Relaxed surfaces of Ta4Ga2C (Pbam)

Miller indices refer to the conventional cell with roughly a = 7.3 Å, b = 10.0 Å, c = 3.1 Å. A slab's termination, or an adsorbate's site, needn't be the most stable one. Unless it was free, the lattice is the bulk crystal's, which may come from another functional.

A (110) slab with H added as an adsorbate (8 C, 16 Ga, 1 H and 32 Ta atoms), relaxed in r2SCAN with the first 28 atoms held:
57
Lattice="6.1524 0 0 0 12.2589 0 0 0 26.0024" pbc="T T F"
Ga 0 9.511 6.186
Ga 3.076 9.511 6.186
Ga 0 7.033 6.964
Ga 3.076 7.033 6.964
Ta 1.538 11.301 7.571
Ta 4.614 11.301 7.571
Ga 0 1.278 7.697
Ga 3.076 1.278 7.697
Ta 0 4.164 8.068
Ta 3.076 4.164 8.068
Ta 0 8.966 8.948
Ta 3.076 8.966 8.948
Ta 1.538 6.405 9.172
Ta 4.614 6.405 9.172
C 1.538 4.251 9.508
C 4.614 4.251 9.508
C 1.538 10.381 9.508
C 4.614 10.381 9.508
Ta 1.538 2.083 9.846
Ta 4.614 2.083 9.846
Ta 0 11.776 10.099
Ta 3.076 11.776 10.099
Ta 0 4.387 11.017
Ta 3.076 4.387 11.017
Ga 0 7.144 11.316
Ga 3.076 7.144 11.316
Ta 1.538 9.395 11.468
Ta 4.614 9.395 11.468
Ga 0.006 1.539 12.036
Ga 3.07 1.539 12.036
Ga 3.093 11.205 12.828
Ga 6.136 11.205 12.828
Ta 4.614 3.348 13.409
Ta 1.538 3.374 13.418
Ga 3.103 5.608 13.546
Ga 6.125 5.608 13.546
Ta 0.004 8.345 13.845
Ta 3.072 8.345 13.845
Ta 0.003 0.958 14.734
Ta 3.073 0.958 14.734
Ta 1.538 10.666 15.015
Ta 4.614 10.637 15.055
C 1.538 2.364 15.295
C 4.614 2.358 15.292
C 4.614 8.477 15.302
C 1.538 8.492 15.355
Ta 1.538 6.287 15.65
Ta 4.614 6.338 15.734
Ta 3.078 3.744 15.964
Ta 6.15 3.744 15.964
Ta 0.009 8.623 16.796
Ta 3.067 8.623 16.796
Ta 1.538 1.46 17.186
Ta 4.614 1.457 17.184
Ga 0.014 11.497 17.158
Ga 3.062 11.497 17.158
H 1.538 8.568 18.021

A (110) slab with H added as an adsorbate (8 C, 16 Ga, 1 H and 32 Ta atoms), relaxed in r2SCAN with the first 28 atoms held:
57
Lattice="6.1524 0 0 0 12.2589 0 0 0 26.0024" pbc="T T F"
Ta 1.538 1.458 6.336
Ta 4.614 1.458 6.336
Ga 0 11.481 6.343
Ga 3.076 11.481 6.343
Ta 0 8.606 6.737
Ta 3.076 8.606 6.737
Ta 0 3.754 7.548
Ta 3.076 3.754 7.548
Ta 1.538 6.337 7.796
Ta 4.614 6.337 7.796
C 1.538 2.377 8.226
C 4.614 2.377 8.226
C 1.538 8.511 8.177
C 4.614 8.511 8.177
Ta 1.538 10.672 8.481
Ta 4.614 10.672 8.481
Ta 0 0.966 8.773
Ta 3.076 0.966 8.773
Ta 0 8.367 9.669
Ta 3.076 8.367 9.669
Ga 0 5.61 9.969
Ga 3.076 5.61 9.969
Ta 1.538 3.359 10.12
Ta 4.614 3.359 10.12
Ga 0 11.216 10.687
Ga 3.076 11.216 10.687
Ga 0 1.538 11.468
Ga 3.076 1.538 11.468
Ta 1.538 9.4 12.051
Ta 4.615 9.4 12.051
Ga 0 7.137 12.171
Ga 3.076 7.138 12.164
Ta 0 4.384 12.503
Ta 3.076 4.381 12.493
Ta 0 11.788 13.395
Ta 3.076 11.794 13.404
Ta 1.53 2.08 13.7
Ta 4.622 2.08 13.7
C 1.535 4.25 14.015
C 4.617 4.25 14.015
C 1.543 10.397 13.99
C 4.61 10.397 13.99
Ta 1.545 6.41 14.322
Ta 4.607 6.41 14.322
Ta 0 8.987 14.551
Ta 3.076 8.98 14.551
Ta 3.076 4.148 15.442
Ta 0 4.12 15.473
Ga 3.076 1.26 15.817
Ta 1.492 11.336 15.918
Ta 4.66 11.336 15.918
Ga 0 1.386 15.98
Ga 0 7.044 16.501
Ga 3.076 7.06 16.53
H 0 2.95 16.971
Ga 0 9.523 17.329
Ga 3.076 9.554 17.288

A (110) slab with N added as an adsorbate (8 C, 16 Ga, 1 N and 32 Ta atoms), relaxed in r2SCAN with the first 28 atoms held:
57
Lattice="6.1524 0 0 0 12.2589 0 0 0 26.0024" pbc="T T F"
Ga 0 9.511 6.186
Ga 3.076 9.511 6.186
Ga 0 7.033 6.964
Ga 3.076 7.033 6.964
Ta 1.538 11.301 7.571
Ta 4.614 11.301 7.571
Ga 0 1.278 7.697
Ga 3.076 1.278 7.697
Ta 0 4.164 8.068
Ta 3.076 4.164 8.068
Ta 0 8.966 8.948
Ta 3.076 8.966 8.948
Ta 1.538 6.405 9.172
Ta 4.614 6.405 9.172
C 1.538 4.251 9.508
C 4.614 4.251 9.508
C 1.538 10.381 9.508
C 4.614 10.381 9.508
Ta 1.538 2.083 9.846
Ta 4.614 2.083 9.846
Ta 0 11.776 10.099
Ta 3.076 11.776 10.099
Ta 0 4.387 11.017
Ta 3.076 4.387 11.017
Ga 0 7.144 11.316
Ga 3.076 7.144 11.316
Ta 1.538 9.395 11.468
Ta 4.614 9.395 11.468
Ga 0 1.544 12.031
Ga 3.076 1.543 12.044
Ga 0 11.214 12.824
Ga 3.076 11.211 12.816
Ta 1.533 3.36 13.419
Ta 4.62 3.36 13.419
Ga 0 5.616 13.548
Ga 3.076 5.611 13.557
Ta 3.076 8.345 13.828
Ta 0 8.357 13.826
Ta 3.076 0.943 14.739
Ta 0 0.965 14.718
Ta 1.549 10.664 15.021
Ta 4.603 10.664 15.021
C 1.524 2.357 15.324
C 4.628 2.357 15.324
C 1.539 8.5 15.323
C 4.613 8.5 15.323
Ta 1.529 6.33 15.712
Ta 4.623 6.33 15.712
Ta 3.076 3.736 15.909
Ta 0 3.742 16.109
Ta 0 8.607 16.756
Ta 3.076 8.591 16.767
Ga 0 11.524 17.087
Ga 3.076 11.467 17.175
Ta 1.537 1.504 17.253
Ta 4.616 1.504 17.253
N 0 2.607 17.843

A (130) slab with H added as an adsorbate (12 C, 24 Ga, 1 H and 48 Ta atoms), relaxed in r2SCAN with the first 44 atoms held:
85
Lattice="6.1524 0 0 0 23.8163 0 0 0 23.6203" pbc="T T F"
Ta 1.538 21.34 6.311
Ta 4.614 21.34 6.311
Ta 0 18.962 6.36
Ta 3.076 18.962 6.36
Ta 1.538 1.266 6.916
Ta 4.614 1.266 6.916
Ga 0 3.469 7.01
Ga 3.076 3.469 7.01
C 1.538 7.744 7.31
C 4.614 7.744 7.31
Ga 0 16.206 7.365
Ga 3.076 16.206 7.365
Ta 0 9.194 7.561
Ta 3.076 9.194 7.561
C 1.538 19.7 7.638
C 4.614 19.7 7.638
Ta 0 6.312 7.712
Ta 3.076 6.312 7.712
Ga 0 23.031 7.775
Ga 3.076 23.031 7.775
Ga 0 11.911 7.996
Ga 3.076 11.911 7.996
Ta 1.538 14.251 8.435
Ta 4.614 14.251 8.435
Ta 1.538 17.936 8.844
Ta 4.614 17.936 8.844
Ta 0 20.547 8.911
Ta 3.076 20.547 8.911
Ta 1.538 4.164 9.178
Ta 4.614 4.164 9.178
Ta 0 1.545 9.298
Ta 3.076 1.545 9.298
Ta 1.538 7.841 9.682
Ta 4.614 7.841 9.682
Ga 0 10.145 10.072
Ga 3.076 10.145 10.072
Ta 0 15.876 10.384
Ta 3.076 15.876 10.384
Ga 0 22.869 10.44
Ga 3.076 22.869 10.44
C 1.538 2.443 10.56
C 4.614 2.443 10.56
C 1.538 14.351 10.56
C 4.614 14.351 10.56
Ga 0.013 5.834 10.672
Ga 3.063 5.834 10.672
Ta 0.001 12.825 10.732
Ta 3.076 12.825 10.732
Ga 0 18.558 11.049
Ga 3.076 18.558 11.049
Ta 1.538 20.862 11.437
Ta 4.614 20.86 11.439
Ta 0 3.344 11.818
Ta 3.076 3.344 11.818
Ta 1.538 0.718 11.93
Ta 4.614 0.734 11.963
Ta 0.003 8.156 12.22
Ta 3.073 8.156 12.22
Ta 1.538 10.747 12.255
Ta 4.614 10.776 12.337
Ta 1.538 14.467 12.68
Ta 4.614 14.452 12.683
Ga 3.087 16.795 13.123
Ga 6.142 16.795 13.123
Ga 3.168 5.664 13.314
Ga 6.061 5.664 13.314
Ta 3.078 22.394 13.409
Ta 6.151 22.394 13.409
C 1.538 8.996 13.528
C 4.614 8.965 13.465
Ta 0.001 19.51 13.562
Ta 3.075 19.51 13.562
Ga 0.042 12.518 13.738
Ga 3.034 12.518 13.738
C 1.538 20.964 13.807
C 4.614 20.961 13.806
Ga 0.048 1.435 14.11
Ga 3.028 1.435 14.11
Ta 4.614 3.591 14.213
Ta 1.538 3.695 14.204
Ta 1.538 7.226 14.73
Ta 4.614 7.388 14.835
Ta 0.009 9.764 14.776
Ta 3.067 9.764 14.776
H 1.538 10.362 15.853

A (130) slab with H added as an adsorbate (12 C, 24 Ga, 1 H and 48 Ta atoms), relaxed in r2SCAN with the first 44 atoms held:
85
Lattice="6.1524 0 0 0 23.8163 0 0 0 23.6203" pbc="T T F"
Ta 1.538 21.34 6.311
Ta 4.614 21.34 6.311
Ta 0 18.962 6.36
Ta 3.076 18.962 6.36
Ta 1.538 1.266 6.916
Ta 4.614 1.266 6.916
Ga 0 3.469 7.01
Ga 3.076 3.469 7.01
C 1.538 7.744 7.31
C 4.614 7.744 7.31
Ga 0 16.206 7.365
Ga 3.076 16.206 7.365
Ta 0 9.194 7.561
Ta 3.076 9.194 7.561
C 1.538 19.7 7.638
C 4.614 19.7 7.638
Ta 0 6.312 7.712
Ta 3.076 6.312 7.712
Ga 0 23.031 7.775
Ga 3.076 23.031 7.775
Ga 0 11.911 7.996
Ga 3.076 11.911 7.996
Ta 1.538 14.251 8.435
Ta 4.614 14.251 8.435
Ta 1.538 17.936 8.844
Ta 4.614 17.936 8.844
Ta 0 20.547 8.911
Ta 3.076 20.547 8.911
Ta 1.538 4.164 9.178
Ta 4.614 4.164 9.178
Ta 0 1.545 9.298
Ta 3.076 1.545 9.298
Ta 1.538 7.841 9.682
Ta 4.614 7.841 9.682
Ga 0 10.145 10.072
Ga 3.076 10.145 10.072
Ta 0 15.876 10.384
Ta 3.076 15.876 10.384
Ga 0 22.869 10.44
Ga 3.076 22.869 10.44
C 1.538 2.443 10.56
C 4.614 2.443 10.56
C 1.538 14.351 10.56
C 4.614 14.351 10.56
Ga 0 5.833 10.687
Ga 3.076 5.833 10.683
Ta 0 12.827 10.71
Ta 3.076 12.828 10.732
Ga 0 18.552 11.049
Ga 3.076 18.552 11.051
Ta 1.538 20.858 11.437
Ta 4.614 20.858 11.437
Ta 0 3.346 11.828
Ta 3.076 3.344 11.826
Ta 1.538 0.726 11.947
Ta 4.615 0.726 11.947
Ta 0 8.158 12.216
Ta 3.076 8.167 12.195
Ta 1.528 10.784 12.276
Ta 4.625 10.784 12.276
Ta 1.496 14.409 12.687
Ta 4.657 14.409 12.687
Ga 0 16.778 13.13
Ga 3.076 16.757 13.109
Ga 3.076 5.676 13.335
Ga 0 5.684 13.366
Ta 0 22.381 13.407
Ta 3.076 22.381 13.409
C 1.539 8.991 13.486
C 4.614 8.991 13.486
Ta 0 19.497 13.562
Ta 3.076 19.493 13.564
Ga 3.076 12.501 13.727
C 1.539 20.947 13.804
C 4.613 20.947 13.804
Ga 0 12.468 13.951
Ga 0 1.419 14.113
Ga 3.076 1.423 14.115
Ta 1.536 3.629 14.209
Ta 4.617 3.629 14.209
Ta 3.076 9.748 14.741
Ta 0 9.799 14.736
Ta 1.57 7.365 14.821
Ta 4.582 7.365 14.821
H 0 11.547 15.538

A (130) slab with N added as an adsorbate (12 C, 24 Ga, 1 N and 48 Ta atoms), relaxed in r2SCAN with the first 44 atoms held:
85
Lattice="6.1524 0 0 0 23.8163 0 0 0 23.6203" pbc="T T F"
Ta 1.538 21.34 6.311
Ta 4.614 21.34 6.311
Ta 0 18.962 6.36
Ta 3.076 18.962 6.36
Ta 1.538 1.266 6.916
Ta 4.614 1.266 6.916
Ga 0 3.469 7.01
Ga 3.076 3.469 7.01
C 1.538 7.744 7.31
C 4.614 7.744 7.31
Ga 0 16.206 7.365
Ga 3.076 16.206 7.365
Ta 0 9.194 7.561
Ta 3.076 9.194 7.561
C 1.538 19.7 7.638
C 4.614 19.7 7.638
Ta 0 6.312 7.712
Ta 3.076 6.312 7.712
Ga 0 23.031 7.775
Ga 3.076 23.031 7.775
Ga 0 11.911 7.996
Ga 3.076 11.911 7.996
Ta 1.538 14.251 8.435
Ta 4.614 14.251 8.435
Ta 1.538 17.936 8.844
Ta 4.614 17.936 8.844
Ta 0 20.547 8.911
Ta 3.076 20.547 8.911
Ta 1.538 4.164 9.178
Ta 4.614 4.164 9.178
Ta 0 1.545 9.298
Ta 3.076 1.545 9.298
Ta 1.538 7.841 9.682
Ta 4.614 7.841 9.682
Ga 0 10.145 10.072
Ga 3.076 10.145 10.072
Ta 0 15.876 10.384
Ta 3.076 15.876 10.384
Ga 0 22.869 10.44
Ga 3.076 22.869 10.44
C 1.538 2.443 10.56
C 4.614 2.443 10.56
C 1.538 14.351 10.56
C 4.614 14.351 10.56
Ga 0 5.835 10.701
Ga 3.077 5.83 10.686
Ta 0 12.808 10.713
Ta 3.076 12.812 10.713
Ga 3.078 18.628 10.969
Ga 6.151 18.621 10.974
Ta 1.538 20.895 11.444
Ta 4.615 20.896 11.444
Ta 0 3.341 11.825
Ta 3.076 3.329 11.827
Ta 1.535 0.714 11.954
Ta 4.618 0.713 11.952
Ta 3.076 8.148 12.22
Ta 0 8.163 12.23
Ta 1.53 10.779 12.28
Ta 4.622 10.779 12.283
Ta 1.443 14.395 12.647
Ta 4.712 14.395 12.647
Ga 1.563 17.157 12.725
Ga 4.592 17.153 12.73
Ga 3.075 5.644 13.319
Ga 0.003 5.669 13.375
Ta 0 22.355 13.422
Ta 3.076 22.351 13.406
C 1.524 8.981 13.509
C 4.627 8.979 13.509
Ta 0 19.434 13.527
Ta 3.076 19.446 13.535
Ga 3.075 12.568 13.69
C 1.537 20.913 13.785
C 4.616 20.913 13.784
Ga 0.003 12.455 13.915
Ga 3.078 1.398 14.113
Ga 6.15 1.391 14.128
Ta 1.532 3.593 14.194
Ta 4.62 3.597 14.196
Ta 3.076 9.865 14.664
Ta 6.151 9.721 14.837
Ta 1.578 7.337 14.853
Ta 4.577 7.333 14.852
N 0 8.018 15.876

A (130) slab with N added as an adsorbate (12 C, 24 Ga, 1 N and 48 Ta atoms), relaxed in r2SCAN with the first 44 atoms held:
85
Lattice="6.1524 0 0 0 23.8163 0 0 0 23.6203" pbc="T T F"
Ta 1.538 21.34 6.311
Ta 4.614 21.34 6.311
Ta 0 18.962 6.36
Ta 3.076 18.962 6.36
Ta 1.538 1.266 6.916
Ta 4.614 1.266 6.916
Ga 0 3.469 7.01
Ga 3.076 3.469 7.01
C 1.538 7.744 7.31
C 4.614 7.744 7.31
Ga 0 16.206 7.365
Ga 3.076 16.206 7.365
Ta 0 9.194 7.561
Ta 3.076 9.194 7.561
C 1.538 19.7 7.638
C 4.614 19.7 7.638
Ta 0 6.312 7.712
Ta 3.076 6.312 7.712
Ga 0 23.031 7.775
Ga 3.076 23.031 7.775
Ga 0 11.911 7.996
Ga 3.076 11.911 7.996
Ta 1.538 14.251 8.435
Ta 4.614 14.251 8.435
Ta 1.538 17.936 8.844
Ta 4.614 17.936 8.844
Ta 0 20.547 8.911
Ta 3.076 20.547 8.911
Ta 1.538 4.164 9.178
Ta 4.614 4.164 9.178
Ta 0 1.545 9.298
Ta 3.076 1.545 9.298
Ta 1.538 7.841 9.682
Ta 4.614 7.841 9.682
Ga 0 10.145 10.072
Ga 3.076 10.145 10.072
Ta 0 15.876 10.384
Ta 3.076 15.876 10.384
Ga 0 22.869 10.44
Ga 3.076 22.869 10.44
C 1.538 2.443 10.56
C 4.614 2.443 10.56
C 1.538 14.351 10.56
C 4.614 14.351 10.56
Ga 3.088 5.832 10.694
Ga 6.141 5.832 10.694
Ta 0.002 12.829 10.735
Ta 3.074 12.829 10.735
Ga 3.077 18.555 11.048
Ga 6.151 18.555 11.048
Ta 1.538 20.857 11.437
Ta 4.614 20.86 11.436
Ta 0.001 3.341 11.829
Ta 3.076 3.341 11.829
Ta 4.614 0.72 11.933
Ta 1.538 0.73 11.956
Ta 3.077 8.155 12.201
Ta 6.151 8.155 12.201
Ta 1.538 10.802 12.278
Ta 4.614 10.754 12.265
Ta 1.538 14.435 12.687
Ta 4.614 14.456 12.683
Ga 0.004 16.787 13.12
Ga 3.072 16.787 13.12
Ga 0.086 5.67 13.391
Ga 2.99 5.67 13.391
C 1.538 8.99 13.434
Ta 0.001 22.385 13.407
Ta 3.075 22.385 13.407
C 4.614 9.009 13.471
Ta 3.077 19.5 13.562
Ta 6.152 19.5 13.562
Ga 3.109 12.499 13.758
Ga 6.12 12.499 13.758
C 1.538 20.952 13.804
C 4.614 20.954 13.805
Ga 3.112 1.399 14.119
Ga 6.116 1.399 14.119
Ta 1.538 3.565 14.213
Ta 4.614 3.64 14.191
Ta 4.614 7.332 14.69
Ta 0.019 9.791 14.795
Ta 3.058 9.791 14.795
Ta 1.538 7.499 14.969
N 1.538 9.222 16.007

A (130) slab (12 C, 24 Ga and 48 Ta atoms), relaxed in r2SCAN with the first 44 atoms held:
84
Lattice="6.1524 0 0 0 23.8163 0 0 0 23.6203" pbc="T T F"
Ta 1.538 21.34 6.311
Ta 4.614 21.34 6.311
Ta 0 18.962 6.36
Ta 3.076 18.962 6.36
Ta 1.538 1.266 6.916
Ta 4.614 1.266 6.916
Ga 0 3.469 7.01
Ga 3.076 3.469 7.01
C 1.538 7.744 7.31
C 4.614 7.744 7.31
Ga 0 16.206 7.365
Ga 3.076 16.206 7.365
Ta 0 9.194 7.561
Ta 3.076 9.194 7.561
C 1.538 19.7 7.638
C 4.614 19.7 7.638
Ta 0 6.312 7.712
Ta 3.076 6.312 7.712
Ga 0 23.031 7.775
Ga 3.076 23.031 7.775
Ga 0 11.911 7.996
Ga 3.076 11.911 7.996
Ta 1.538 14.251 8.435
Ta 4.614 14.251 8.435
Ta 1.538 17.936 8.844
Ta 4.614 17.936 8.844
Ta 0 20.547 8.911
Ta 3.076 20.547 8.911
Ta 1.538 4.164 9.178
Ta 4.614 4.164 9.178
Ta 0 1.545 9.298
Ta 3.076 1.545 9.298
Ta 1.538 7.841 9.682
Ta 4.614 7.841 9.682
Ga 0 10.145 10.072
Ga 3.076 10.145 10.072
Ta 0 15.876 10.384
Ta 3.076 15.876 10.384
Ga 0 22.869 10.44
Ga 3.076 22.869 10.44
C 1.538 2.443 10.56
C 4.614 2.443 10.56
C 1.538 14.351 10.56
C 4.614 14.351 10.56
Ga 0 5.831 10.687
Ga 3.076 5.831 10.685
Ta 0 12.809 10.711
Ta 3.076 12.815 10.715
Ga 0 18.625 10.973
Ga 3.077 18.628 10.97
Ta 1.538 20.896 11.445
Ta 4.614 20.897 11.445
Ta 0 3.339 11.827
Ta 3.076 3.338 11.826
Ta 1.538 0.714 11.949
Ta 4.615 0.714 11.95
Ta 3.077 8.15 12.215
Ta 0 8.153 12.215
Ta 1.541 10.745 12.267
Ta 4.612 10.746 12.268
Ta 1.491 14.379 12.651
Ta 4.662 14.378 12.651
Ga 1.55 17.155 12.718
Ga 4.602 17.153 12.72
Ga 3.081 5.666 13.35
Ga 6.149 5.666 13.35
Ta 0 22.358 13.419
Ta 3.076 22.358 13.416
C 1.539 8.996 13.49
C 4.615 8.997 13.49
Ta 0 19.44 13.528
Ta 3.076 19.447 13.531
Ga 0.001 12.439 13.805
Ga 3.076 12.491 13.753
C 1.537 20.917 13.786
C 4.615 20.917 13.786
Ga 0.003 1.408 14.114
Ga 3.074 1.408 14.112
Ta 1.538 3.618 14.21
Ta 4.615 3.613 14.211
Ta 1.538 7.351 14.813
Ta 4.616 7.354 14.816
Ta 0.001 9.728 14.778
Ta 3.077 9.737 14.771

A (130) slab with H added as an adsorbate (12 C, 24 Ga, 1 H and 48 Ta atoms), relaxed in r2SCAN with the first 44 atoms held:
85
Lattice="6.1524 0 0 0 23.8163 0 0 0 23.6203" pbc="T T F"
Ta 1.538 21.34 6.311
Ta 4.614 21.34 6.311
Ta 0 18.962 6.36
Ta 3.076 18.962 6.36
Ta 1.538 1.266 6.916
Ta 4.614 1.266 6.916
Ga 0 3.469 7.01
Ga 3.076 3.469 7.01
C 1.538 7.744 7.31
C 4.614 7.744 7.31
Ga 0 16.206 7.365
Ga 3.076 16.206 7.365
Ta 0 9.194 7.561
Ta 3.076 9.194 7.561
C 1.538 19.7 7.638
C 4.614 19.7 7.638
Ta 0 6.312 7.712
Ta 3.076 6.312 7.712
Ga 0 23.031 7.775
Ga 3.076 23.031 7.775
Ga 0 11.911 7.996
Ga 3.076 11.911 7.996
Ta 1.538 14.251 8.435
Ta 4.614 14.251 8.435
Ta 1.538 17.936 8.844
Ta 4.614 17.936 8.844
Ta 0 20.547 8.911
Ta 3.076 20.547 8.911
Ta 1.538 4.164 9.178
Ta 4.614 4.164 9.178
Ta 0 1.545 9.298
Ta 3.076 1.545 9.298
Ta 1.538 7.841 9.682
Ta 4.614 7.841 9.682
Ga 0 10.145 10.072
Ga 3.076 10.145 10.072
Ta 0 15.876 10.384
Ta 3.076 15.876 10.384
Ga 0 22.869 10.44
Ga 3.076 22.869 10.44
C 1.538 2.443 10.56
C 4.614 2.443 10.56
C 1.538 14.351 10.56
C 4.614 14.351 10.56
Ga 0.011 5.831 10.674
Ga 3.065 5.831 10.674
Ta 0 12.811 10.712
Ta 3.077 12.808 10.711
Ga 3.077 18.628 10.971
Ga 6.151 18.629 10.97
Ta 1.538 20.898 11.444
Ta 4.614 20.898 11.446
Ta 0 3.337 11.819
Ta 3.076 3.337 11.82
Ta 1.538 0.708 11.937
Ta 4.614 0.72 11.966
Ta 0.002 8.147 12.222
Ta 3.071 8.148 12.222
Ta 1.537 10.732 12.259
Ta 4.616 10.753 12.333
Ta 1.56 14.392 12.645
Ta 4.596 14.385 12.648
Ga 1.531 17.163 12.714
Ga 4.616 17.158 12.72
Ga 3.163 5.654 13.316
Ga 6.066 5.654 13.316
Ta 3.076 22.361 13.418
Ta 6.151 22.361 13.417
C 1.537 8.984 13.529
C 4.613 8.95 13.472
Ta 0 19.448 13.531
Ta 3.074 19.445 13.529
Ga 0.032 12.501 13.748
Ga 3.046 12.48 13.766
C 1.538 20.92 13.787
C 4.613 20.919 13.786
Ga 0.044 1.421 14.111
Ga 3.032 1.421 14.112
Ta 4.614 3.582 14.216
Ta 1.538 3.679 14.205
Ta 1.538 7.217 14.736
Ta 4.614 7.369 14.837
Ta 0.009 9.747 14.786
Ta 3.064 9.743 14.788
H 1.536 10.346 15.861

A (130) slab with H added as an adsorbate (12 C, 24 Ga, 1 H and 48 Ta atoms), relaxed in r2SCAN with the first 44 atoms held:
85
Lattice="6.1524 0 0 0 23.8163 0 0 0 23.6203" pbc="T T F"
Ta 1.538 21.34 6.311
Ta 4.614 21.34 6.311
Ta 0 18.962 6.36
Ta 3.076 18.962 6.36
Ta 1.538 1.266 6.916
Ta 4.614 1.266 6.916
Ga 0 3.469 7.01
Ga 3.076 3.469 7.01
C 1.538 7.744 7.31
C 4.614 7.744 7.31
Ga 0 16.206 7.365
Ga 3.076 16.206 7.365
Ta 0 9.194 7.561
Ta 3.076 9.194 7.561
C 1.538 19.7 7.638
C 4.614 19.7 7.638
Ta 0 6.312 7.712
Ta 3.076 6.312 7.712
Ga 0 23.031 7.775
Ga 3.076 23.031 7.775
Ga 0 11.911 7.996
Ga 3.076 11.911 7.996
Ta 1.538 14.251 8.435
Ta 4.614 14.251 8.435
Ta 1.538 17.936 8.844
Ta 4.614 17.936 8.844
Ta 0 20.547 8.911
Ta 3.076 20.547 8.911
Ta 1.538 4.164 9.178
Ta 4.614 4.164 9.178
Ta 0 1.545 9.298
Ta 3.076 1.545 9.298
Ta 1.538 7.841 9.682
Ta 4.614 7.841 9.682
Ga 0 10.145 10.072
Ga 3.076 10.145 10.072
Ta 0 15.876 10.384
Ta 3.076 15.876 10.384
Ga 0 22.869 10.44
Ga 3.076 22.869 10.44
C 1.538 2.443 10.56
C 4.614 2.443 10.56
C 1.538 14.351 10.56
C 4.614 14.351 10.56
Ga 0 5.83 10.701
Ga 3.076 5.832 10.702
Ta 0 12.811 10.712
Ta 3.076 12.808 10.715
Ga 0 18.629 10.968
Ga 3.076 18.627 10.969
Ta 1.538 20.895 11.444
Ta 4.614 20.895 11.444
Ta 0 3.343 11.837
Ta 3.076 3.333 11.824
Ta 1.536 0.713 11.95
Ta 4.616 0.713 11.95
Ta 0 8.143 12.226
Ta 3.076 8.158 12.219
Ta 1.535 10.76 12.273
Ta 4.617 10.76 12.273
Ta 1.557 14.397 12.647
Ta 4.595 14.397 12.647
Ga 1.532 17.16 12.713
Ga 4.621 17.161 12.711
Ga 3.076 5.645 13.335
Ga 0.001 5.678 13.441
Ta 0 22.348 13.41
Ta 3.076 22.35 13.419
C 1.532 8.985 13.501
C 4.62 8.984 13.501
Ta 0 19.439 13.53
Ta 3.076 19.436 13.528
Ga 3.077 12.483 13.748
Ga 0 12.499 13.756
C 1.538 20.909 13.786
C 4.614 20.909 13.785
Ga 0 1.372 14.118
Ga 3.076 1.377 14.124
Ta 1.536 3.571 14.195
Ta 4.616 3.571 14.195
Ta 3.076 9.797 14.721
Ta 0 9.734 14.765
Ta 1.613 7.363 14.87
Ta 4.54 7.362 14.87
H 3.076 6.913 16.061

A (130) slab with H added as an adsorbate (12 C, 24 Ga, 1 H and 48 Ta atoms), relaxed in r2SCAN with the first 44 atoms held:
85
Lattice="6.1524 0 0 0 23.8163 0 0 0 23.6203" pbc="T T F"
Ta 1.538 21.34 6.311
Ta 4.614 21.34 6.311
Ta 0 18.962 6.36
Ta 3.076 18.962 6.36
Ta 1.538 1.266 6.916
Ta 4.614 1.266 6.916
Ga 0 3.469 7.01
Ga 3.076 3.469 7.01
C 1.538 7.744 7.31
C 4.614 7.744 7.31
Ga 0 16.206 7.365
Ga 3.076 16.206 7.365
Ta 0 9.194 7.561
Ta 3.076 9.194 7.561
C 1.538 19.7 7.638
C 4.614 19.7 7.638
Ta 0 6.312 7.712
Ta 3.076 6.312 7.712
Ga 0 23.031 7.775
Ga 3.076 23.031 7.775
Ga 0 11.911 7.996
Ga 3.076 11.911 7.996
Ta 1.538 14.251 8.435
Ta 4.614 14.251 8.435
Ta 1.538 17.936 8.844
Ta 4.614 17.936 8.844
Ta 0 20.547 8.911
Ta 3.076 20.547 8.911
Ta 1.538 4.164 9.178
Ta 4.614 4.164 9.178
Ta 0 1.545 9.298
Ta 3.076 1.545 9.298
Ta 1.538 7.841 9.682
Ta 4.614 7.841 9.682
Ga 0 10.145 10.072
Ga 3.076 10.145 10.072
Ta 0 15.876 10.384
Ta 3.076 15.876 10.384
Ga 0 22.869 10.44
Ga 3.076 22.869 10.44
C 1.538 2.443 10.56
C 4.614 2.443 10.56
C 1.538 14.351 10.56
C 4.614 14.351 10.56
Ga 0 5.83 10.682
Ga 3.076 5.83 10.687
Ta 0 12.822 10.724
Ta 3.076 12.81 10.677
Ga 0 18.624 10.971
Ga 3.076 18.618 10.974
Ta 1.539 20.892 11.442
Ta 4.614 20.892 11.441
Ta 0 3.338 11.826
Ta 3.076 3.34 11.828
Ta 1.539 0.714 11.953
Ta 4.613 0.714 11.952
Ta 0 8.161 12.195
Ta 3.076 8.153 12.217
Ta 1.546 10.769 12.278
Ta 4.606 10.769 12.279
Ta 1.639 14.342 12.656
Ta 4.514 14.342 12.656
Ga 1.52 17.133 12.722
Ga 4.632 17.134 12.721
Ga 0 5.665 13.332
Ga 3.076 5.675 13.364
Ta 0 22.349 13.414
Ta 3.076 22.348 13.414
C 1.537 8.978 13.491
C 4.615 8.978 13.491
Ta 0 19.438 13.531
Ta 3.076 19.427 13.525
Ga 0 12.504 13.725
C 1.539 20.906 13.784
C 4.614 20.906 13.782
Ga 3.075 12.424 13.99
Ga 0 1.411 14.116
Ga 3.076 1.406 14.116
Ta 1.541 3.618 14.21
Ta 4.611 3.618 14.21
Ta 3.076 9.773 14.749
Ta 1.504 7.348 14.82
Ta 4.648 7.348 14.821
Ta 0 9.733 14.751
H 3.076 11.518 15.565
